Relaxed structures: amorphous Zn50Si20W20Mg10 oxide

A learned potential made each cell by melting and quenching, and DFT then relaxed it at 0 K.

A cell of the glass, with its volume free (Mg4O64Si8W8Zn20), relaxed in r2SCAN+rVV10:
104
Lattice="10.9462 0 0 0 10.9462 0 0 0 10.9462" pbc="T T T"
Mg 1.792 8.371 0.132
O 3.257 9.796 0.163
O 5.199 1.172 0.261
O 6.404 3.654 0.393
O 0.859 6.516 0.461
Si 4.518 8.808 0.488
Zn 9.496 2.504 0.634
O 6.72 6.476 0.673
O 0.246 9.456 0.691
Si 1.865 2.174 0.803
W 5.575 5.132 0.841
Zn 8.119 7.871 0.907
O 9.929 0.674 1.119
O 0.527 3.103 1.129
O 3.657 7.516 1.052
O 5.699 9.475 1.339
Zn 8.239 10.628 1.357
O 1.628 0.731 1.469
O 9.391 6.538 1.508
Si 0.259 10.769 1.633
O 2.825 3.148 1.727
Si 0.039 6.596 1.853
Mg 5.445 0.267 2.141
O 8.586 3.2 2.3
O 7.264 0.914 2.491
O 8.424 8.986 2.537
Zn 8.83 5.032 2.575
O 5.112 5.07 2.582
O 0.026 5.092 2.683
W 1.456 3.877 2.825
Zn 3.698 6.648 2.761
O 0.599 7.627 2.944
O 4.458 1.573 3.129
O 0.166 10.509 3.228
Si 7.766 2.202 3.315
O 2.569 5.098 3.478
O 5.236 7.728 3.552
Zn 6.926 8.733 3.634
Zn 10.054 8.821 3.632
O 2.867 9.944 3.585
O 1.109 2.643 3.995
O 6.546 2.929 4.12
O 7.941 5.593 4.147
O 5.543 10.142 4.07
Zn 1.589 0.444 4.203
W 4.117 9.001 4.414
O 8.884 1.728 4.466
Zn 6.122 4.841 4.477
O 3.008 7.409 4.523
W 4.667 1.967 4.848
O 10.054 7.095 5.025
Mg 1.083 7.19 5.027
O 9.307 9.968 5.132
O 4.185 3.632 5.242
O 3.093 1.088 5.331
Si 8.584 6.551 5.289
Zn 3.562 5.554 5.488
O 7.592 7.847 5.452
W 9.592 0.67 5.805
O 5.377 5.897 5.897
O 0.472 0.519 6.034
O 5.703 1.163 6.08
O 4.266 9.073 6.247
O 1.801 5.607 6.252
Zn 5.894 7.537 6.602
O 1.153 8.527 6.587
O 8.508 5.652 6.702
Zn 8.371 9.162 6.862
Zn 2.291 0.792 7.042
O 9.909 2.483 7.004
O 8.545 0.341 7.169
Zn 5.39 10.64 7.273
O 6.573 9.04 7.596
O 1.667 2.438 7.819
Si 1.895 5.959 7.818
Zn 2.864 8.948 7.761
Si 0.337 8.28 7.97
O 3.165 6.976 8.084
O 0.417 6.627 8.239
O 9.774 8.81 8.155
O 3.506 10.772 8.152
W 10.938 2.254 8.441
W 7.86 5.187 8.37
O 7.494 3.489 8.593
O 6.377 6.125 8.634
O 6.312 0.404 8.938
O 4.987 2.857 9.046
O 1.911 4.823 8.964
O 10.719 0.64 9.133
O 1.253 8.887 9.175
Zn 3.282 3.581 9.318
Zn 4.602 6.682 9.305
Zn 6.794 9.385 9.493
O 9.039 5.698 9.581
O 10.478 3.457 9.7
W 6.277 1.9 9.949
Mg 0.115 5.416 9.901
Zn 3.513 0.369 10.02
O 5.163 8.384 9.977
Zn 10.099 9.866 9.956
O 2.437 2.026 10.274
O 7.974 1.795 10.584
O 4.234 5.202 10.567
O 8.29 9.429 10.674

A cell of the glass, with its volume free (Mg4O64Si8W8Zn20), relaxed in r2SCAN+rVV10:
104
Lattice="10.9926 0 0 0 10.9926 0 0 0 10.9926" pbc="T T T"
O 9.643 5.002 0.137
O 7.744 10.014 0.146
O 2.346 8.962 0.226
Si 7.94 0.665 0.277
Zn 1.629 1.601 0.445
W 5.405 6.393 0.405
Mg 1.783 6.933 0.548
O 4.79 10.051 0.516
O 6.656 1.538 0.739
Si 10.955 4.223 0.712
O 3.406 2.341 0.846
Zn 7.805 4.613 0.779
O 9.379 7.855 0.858
O 1.251 5.123 0.996
Zn 3.142 4.345 1.141
W 9.624 9.663 1.116
O 5.141 4.731 1.261
O 7.05 6.465 1.31
O 9.096 0.543 1.47
W 3.628 9.116 1.465
O 4.929 7.739 1.658
O 10.575 3.294 1.971
O 2.452 7.609 2.267
O 10.965 9.577 2.269
O 1.27 1.322 2.375
O 7.667 3.669 2.448
Zn 8.291 7.275 2.482
Zn 3.335 1.539 2.693
Mg 6.713 1.934 2.664
O 3.148 10.334 2.72
O 8.297 9.137 2.868
O 3.24 5.173 3.071
Zn 5.054 4.648 3.223
O 4.916 2.628 3.288
Zn 1.173 10.509 3.369
O 9.043 5.819 3.484
W 0.007 2.351 3.583
Si 2.661 6.601 3.56
O 6.905 0.274 3.703
Si 7.325 9.721 4.042
W 8.099 4.462 4.124
O 6.037 8.713 4.171
O 9.44 3.057 4.313
O 6.452 5.346 4.289
O 1.257 6.45 4.303
O 10.642 0.743 4.403
O 1.213 3.149 4.485
O 3.736 7.447 4.473
O 3.558 1.156 4.706
O 6.814 2.736 4.816
W 5.011 2.203 5.235
O 1.193 9.766 5.199
Zn 0.873 7.923 5.286
Si 4.891 8.268 5.257
Zn 7.737 0.908 5.458
O 8.062 9.871 5.501
Zn 2.803 10.651 5.762
O 8.34 4.651 5.978
O 4.32 9.547 6.048
O 4.249 3.509 6.137
Zn 10.64 10.751 6.079
O 8.22 7.364 6.181
Zn 6.802 5.926 6.284
O 5.752 1.047 6.419
O 5.477 7.342 6.429
O 0.383 7.14 6.996
O 8.576 1.33 7.068
Zn 8.759 3.308 7.209
W 8.303 8.643 7.401
O 9.797 9.669 7.439
O 3.215 0.536 7.49
Mg 5.001 10.628 7.563
O 0.587 0.587 7.656
O 5.739 5.219 7.806
Zn 3.616 4.107 7.904
O 3.077 6.038 7.917
O 6.756 9.453 7.995
O 10.329 2.997 8.233
Zn 4.856 6.965 8.204
Si 1.982 1.084 8.317
W 1.482 6.909 8.35
O 2 2.77 8.395
O 2.243 8.557 8.44
Zn 9.895 0.973 8.541
Zn 7.093 1.3 8.469
O 7.318 3.238 8.545
O 0.867 5.096 8.807
O 8.645 7.619 8.846
Si 0.623 3.543 8.944
Si 6.142 4.203 8.999
O 5.595 0.407 9.304
O 4.767 3.382 9.353
Zn 1.262 9.674 9.745
O 1.937 0.55 9.862
O 8.579 1.178 9.886
O 5.525 7.606 9.912
O 0.583 7.283 9.974
Mg 6.173 9.574 10.048
Zn 9.644 6.786 10.239
O 6.632 5.129 10.252
Zn 4.897 1.736 10.603
O 0.513 3.107 10.56
O 10.534 9.991 10.601
O 3.58 6.168 10.947

A cell of the glass, with its volume free (Mg4O64Si8W8Zn20), relaxed in r2SCAN+rVV10:
104
Lattice="10.8426 0 0 0 10.8426 0 0 0 10.8426" pbc="T T T"
O 9.773 1.973 0.115
O 7.237 3.497 0.142
Zn 5.218 3.474 0.193
O 8.149 6.107 0.226
Mg 3.464 0.542 0.382
Zn 6.381 6.471 0.912
O 7.85 0.647 0.959
O 2.638 9.628 0.965
O 10.341 9.319 1.08
Zn 9.863 0.275 1.195
O 10.585 6.292 1.221
W 3.532 8.024 1.336
O 5.175 0.022 1.502
O 1.476 3.498 1.527
Zn 8.264 8.505 1.462
Zn 10.506 2.962 1.617
Si 7.417 3.711 1.778
O 4.003 4.038 1.814
O 2.412 6.788 1.791
O 5.226 7.662 1.847
O 6.508 2.446 2.294
O 8.949 3.876 2.257
Zn 0.088 7.916 2.328
W 6.663 0.473 2.399
O 3.062 1.389 2.363
O 6.602 5 2.359
O 10.513 1.227 2.725
W 2.858 3.118 2.809
Zn 9.422 5.71 2.831
O 7.346 9.697 2.837
O 8.964 7.61 3.007
O 3.266 8.855 3.327
Zn 3.74 10.733 3.513
O 8.074 1.086 3.85
Zn 5.711 4.264 3.946
O 5.595 0.646 4.05
Si 9.696 1.047 4.103
O 0.846 7.698 4.053
O 1.518 3.304 4.156
O 4.036 3.291 4.313
O 10.465 5.125 4.392
Si 2.416 7.925 4.412
Zn 8.397 8.921 4.457
O 3.151 6.55 4.774
O 9.902 10.454 4.857
O 10.051 2.423 4.964
O 6.763 2.942 5.009
Si 0.215 3.762 5.009
O 3.028 0.533 5.225
O 6.022 5.39 5.503
Mg 10.659 6.752 5.501
W 6.758 1.282 5.553
O 7.043 10.009 5.65
O 8.699 7.219 5.708
O 2.288 8.857 5.756
Zn 3.731 2.278 5.903
Zn 4.489 6.656 6.039
O 6.155 7.664 6.279
Si 3.035 10.171 6.294
O 8.49 4.546 6.358
W 7.497 6.004 6.419
O 8.263 1.237 6.579
O 0.374 3.892 6.612
Si 6.12 9.206 6.741
O 4.55 9.688 6.689
O 5.439 1.438 6.804
Zn 9.658 10.603 6.803
Mg 9.446 2.827 6.948
O 0.37 6.68 7.424
O 0.015 1.211 7.461
O 2.996 2.15 7.675
O 9.885 8.973 7.705
O 2.297 10.53 7.682
O 4.476 4.644 7.928
O 3.898 7.247 7.906
O 7.295 6.062 8.208
O 6.688 9.409 8.218
Zn 0.58 4.881 8.315
Si 0.057 7.921 8.414
W 1.489 1.41 8.459
Zn 4.677 1.373 8.738
O 8.462 2.914 8.688
Mg 3.261 8.97 8.845
W 4.01 5.852 9.093
Zn 8.355 8.891 9.107
O 8.884 0.132 9.211
O 1.022 3.01 9.18
O 1.36 8.505 9.162
Zn 7.977 4.724 9.479
O 2.347 5.298 9.571
O 4.245 10.485 9.62
O 6.433 1.262 9.719
O 10.029 4.967 9.721
O 9.898 7.53 9.699
W 8.224 1.598 9.927
O 1.532 0.548 10.067
Zn 5.976 9.919 10.072
O 3.819 2.38 10.395
O 5.256 5.437 10.413
O 3.794 7.648 10.381
Zn 2.264 3.585 10.591
Si 9.736 6.22 10.704
O 7.305 8.768 10.745
Zn 0.97 9.547 10.723

A cell of the glass, with its volume free (Mg4O64Si8W8Zn20), relaxed in r2SCAN+rVV10:
104
Lattice="11.0725 0 0 0 11.0725 0 0 0 11.0725" pbc="T T T"
O 1.947 4.936 0.172
O 10.202 0.835 0.365
O 2.05 1.031 0.38
O 4.253 3.719 0.432
O 9.594 9.275 0.435
O 10.148 3.675 0.496
O 0.064 7.11 0.505
Zn 5.852 10.261 0.625
W 0.649 11.048 0.621
O 5.667 8.192 0.672
Si 3.334 4.899 1.028
O 4.165 6.272 1.076
Mg 6.914 6.683 1.148
Zn 5.315 2.386 1.345
W 3.702 8.254 1.33
Zn 0.648 3.971 1.356
O 8.812 6.133 1.447
O 4.029 10.006 1.55
O 7.287 0.032 1.662
O 2.208 7.922 2.242
Zn 9.299 8.732 2.288
O 0.602 10.593 2.343
O 7.021 2.645 2.388
O 2.826 4.679 2.589
O 6.266 5.361 2.594
O 0.125 5.292 2.732
O 7.321 8.168 2.743
O 1.322 2.493 2.826
Si 9.709 5.877 2.778
O 4.306 2.505 3.007
O 9.424 1.791 3.086
W 8.105 0.571 3.171
Mg 1.68 6.339 3.19
O 4.591 7.665 3.291
W 7.137 4.102 3.439
Zn 0.04 1 3.541
O 9.799 7.304 3.595
O 9.029 10.18 3.597
W 2.785 2.994 3.746
O 8.823 4.758 3.687
W 6.151 7.93 4.064
O 7.074 0.831 4.613
O 2.765 1.65 5.006
O 6.38 3.778 5.002
O 2.543 4.29 5.047
O 2.015 6.842 5.033
O 6.724 6.595 5.095
O 5.914 9.383 5.105
O 0.364 0.645 5.332
O 2.621 10.141 5.285
Zn 9.769 7.343 5.531
Si 1.884 0.441 5.734
Si 2.633 5.656 5.955
Zn 1.66 8.512 6.008
O 10.339 5.641 6.193
Zn 7.141 10.711 6.155
Mg 6.027 5.196 6.283
O 4.21 5.847 6.292
Zn 4.224 9.818 6.324
O 10.873 8.843 6.354
O 8.974 10.844 6.764
O 8.472 8.262 6.856
O 1.25 3.059 7.112
O 9.697 3.191 7.176
Si 9.614 9.406 7.225
W 10.99 4.423 7.335
O 1.727 5.506 7.278
O 2.074 0.562 7.363
O 3.091 8.563 7.381
O 5.686 10.555 7.421
Zn 9.644 1.324 7.714
Zn 4.171 7.051 7.812
O 6.923 5.566 7.929
Si 1.573 1.892 8.211
Zn 7.629 7.334 8.341
O 5.703 8.124 8.629
O 9.848 9.513 8.836
Si 5.562 9.779 8.871
O 0.181 1.538 8.956
O 5.865 3.424 9.043
O 10.944 4.93 9.036
O 2.86 2.313 9.117
O 0.875 7.652 9.067
O 3.743 5.769 9.222
Mg 2.398 9.105 9.164
O 8.462 1.223 9.347
Si 6.932 4.659 9.304
O 4.093 10.225 9.441
Zn 3.999 3.847 9.481
Zn 1.766 5.912 9.491
Zn 6.704 1.765 9.706
O 8.334 3.995 9.665
O 9.128 7.062 9.701
O 6.775 10.149 9.874
Zn 9.734 2.457 10.232
W 10.579 8.073 10.249
Zn 8.696 10.564 10.216
Zn 3.643 0.896 10.265
Zn 4.999 6.876 10.293
O 6.57 5.715 10.506
O 0.914 9.704 10.474
O 3.095 8.127 10.717
Zn 9.4 5.237 10.762
O 5.407 1.148 11.005

A cell of the glass, with its volume free (Mg4O64Si8W8Zn20), relaxed in r2SCAN+rVV10:
104
Lattice="11.0632 0 0 0 11.0632 0 0 0 11.0632" pbc="T T T"
Zn 7.196 8.452 0.021
O 10.734 4.245 0.077
O 0.581 7.233 0.217
O 9.088 1.121 0.376
O 4 3.289 0.42
Zn 6.449 5.355 0.358
Mg 9.045 3.024 0.549
O 10.99 10.226 0.706
Si 9.399 10.665 0.747
Zn 2.983 1.476 0.772
O 4.841 0.845 1.026
W 0.046 5.764 1.084
Zn 5.856 2.433 1.218
O 7.241 3.853 1.248
O 4.84 5.889 1.386
Mg 1.566 9.258 1.414
O 6.843 7.805 1.877
O 2.424 10.953 1.942
O 9.712 6.298 2.027
O 4.082 8.647 1.972
O 1.316 5.294 2.175
O 8.666 10.282 2.179
Zn 4.614 10.543 2.345
W 5.207 7.327 2.366
O 9.459 3.372 2.569
O 2.212 2.338 2.661
O 1.429 8.356 3.023
O 6.549 2.31 3.107
Si 2.197 0.837 3.232
W 7.84 3.694 3.23
O 6.265 10.179 3.291
O 7.506 5.431 3.449
Mg 1.69 3.964 3.534
Zn 8.979 6.725 3.829
W 7.957 9.963 3.893
O 3.323 4.874 4.041
O 3.532 0.442 4.123
O 0.884 0.584 4.108
O 5.073 6.958 4.12
O 7.969 8.256 4.356
O 9.79 10.251 4.435
Si 1.311 7.989 4.533
O 11.044 6.977 4.647
Zn 6.678 1.601 4.968
O 7.93 3.229 5.023
O 0.517 4.328 5.098
Si 0.104 10.67 5.117
O 2.524 7.138 5.222
W 3.995 5.806 5.386
O 7.513 10.987 5.412
O 0.949 9.312 5.486
O 5.535 4.796 5.633
Si 10.869 5.683 5.648
Si 3.898 0.393 5.73
O 9.236 5.762 5.75
O 5.041 1.543 5.942
O 4.48 9.919 5.89
Zn 7.445 4.77 6.217
O 10.847 0.501 6.447
O 2.65 0.78 6.65
O 3.26 4.676 6.733
O 4.648 7.177 6.675
Mg 4.768 3.285 6.797
Zn 1.468 4.109 6.94
Si 4.516 8.753 7.015
O 0.575 5.917 7.07
O 8.832 9.082 7.116
Zn 8.759 7.246 7.276
Zn 7.247 10.141 7.253
O 9.124 2.218 7.538
O 6.602 3.214 7.574
Si 10.593 1.555 7.672
O 7.393 5.975 7.715
O 0.627 2.74 7.957
O 3.233 8.946 8.023
O 5.838 8.97 7.97
Zn 10.154 9.958 8.015
Zn 0.627 7.347 8.264
O 7.345 0.52 8.545
Zn 2.84 1.058 8.501
O 3.944 2.754 8.568
W 7.597 2.325 8.736
Zn 5.957 6.833 8.692
O 10.588 0.563 8.951
O 9.877 6.837 9.002
O 0.465 9.062 9.01
O 4.264 11.019 9.188
Zn 8.536 5.509 9.334
O 5.249 5.016 9.599
O 8.583 3.605 9.722
O 2.177 4.691 9.719
O 4.437 7.453 9.816
W 4.028 9.199 9.768
Zn 0.815 3.158 9.926
W 3.832 3.997 9.863
Zn 0.898 10.788 10.135
O 1.869 1.512 10.226
O 6.448 2.228 10.205
Zn 5.792 0.402 10.34
Zn 10.172 8.282 10.291
O 7.286 6.667 10.361
O 5.639 9.555 10.746
O 2.557 9.448 10.754
O 8.768 9.512 10.775

A cell of the glass, with its volume free (Mg4O64Si8W8Zn20), relaxed in r2SCAN+rVV10:
104
Lattice="11.0928 0 0 0 11.0928 0 0 0 11.0928" pbc="T T T"
O 9.585 8.803 0.134
O 5.851 11.021 0.177
O 2.83 1.733 0.256
O 5.259 2.343 0.392
O 4.461 4.786 0.49
O 7.635 6.166 0.61
Mg 2.826 5.995 0.78
Zn 7.886 8.026 0.828
O 1.136 10.068 0.864
O 10.792 6.605 1.034
W 0.056 8.371 1.035
O 7.795 2.177 1.123
W 3.732 3.15 1.085
Mg 1.168 0.986 1.158
O 2.109 4.029 1.164
Zn 9.23 5.376 1.157
O 10.357 3.807 1.475
O 4.567 9.292 1.513
O 1.959 7.706 1.739
Zn 2.718 9.663 2.149
Zn 6.067 10.418 2.23
O 7.558 9.181 2.347
O 11.08 1.567 2.734
O 10.691 8.837 2.673
O 2.476 0.352 2.841
Zn 6.885 2.538 2.881
O 4.032 2.933 2.875
O 3.373 5.999 2.864
W 10.149 3.121 3.151
O 6.503 4.453 3.21
O 9.09 5.019 3.195
Si 2.346 7.177 3.277
O 5.943 0.869 3.359
Zn 4.633 4.8 3.579
O 7.32 6.974 3.717
Zn 3.97 1.075 3.784
O 8.649 2.416 3.799
O 3.113 8.488 3.914
Si 7.551 8.583 3.888
Zn 0.915 0.345 3.988
Si 7.688 5.375 3.951
O 1.022 6.87 4.108
O 0.077 3.745 4.489
O 6.193 9.295 4.52
Mg 10.721 8.325 4.563
O 8.82 9.026 4.764
Zn 4.646 8.311 4.928
Zn 6.387 0.162 5.181
O 0.377 9.997 5.303
Zn 0.335 5.571 5.382
O 4.544 4.718 5.476
O 7.747 5.07 5.509
O 4.34 0.466 5.648
O 1.346 1.19 5.727
O 10.29 7.038 5.972
O 1.859 4.718 6.238
Zn 6.311 4.254 6.338
Zn 0.889 2.965 6.371
Zn 9.092 10.154 6.38
O 5.93 2.349 6.493
O 4.949 7.259 6.489
O 7.618 0.194 6.581
Si 3.387 4.388 6.56
Si 0.822 10.958 6.562
Si 4.51 1.628 6.807
O 3.365 2.772 6.77
O 10.346 4.144 7.055
O 10.525 0.337 7.301
Si 9.942 7.299 7.506
Zn 7.508 1.764 7.623
O 1.848 10.263 7.626
O 9.507 8.824 7.842
O 3.952 5.115 7.904
Zn 3.713 10.189 7.888
O 7.451 3.956 8.034
O 8.744 6.305 8.028
O 4.411 0.864 8.234
W 4.518 6.933 8.181
O 1.052 2.249 8.276
W 9.132 4.515 8.301
O 0.11 6.728 8.351
O 2.662 7.293 8.411
O 9.261 2.291 8.631
O 4.815 8.794 8.652
W 10.811 1.458 9.101
O 5.895 6.301 9.104
Si 1.371 6.855 9.328
O 6.61 1.955 9.376
Zn 9.41 9.695 9.532
O 11.048 10.818 9.68
Zn 1.638 9.933 9.853
O 9.807 4.552 9.965
Mg 4.283 1.036 10.189
O 1.664 5.565 10.229
O 3.523 10.269 10.203
O 8.448 0.143 10.279
O 1.066 8.137 10.291
O 6.527 8.632 10.637
O 0.144 2.086 10.766
O 4.025 7.356 10.803
W 4.795 8.964 10.795
W 7.134 1.189 10.875
Zn 6.058 5.596 10.927
Zn 0.508 4.123 10.994
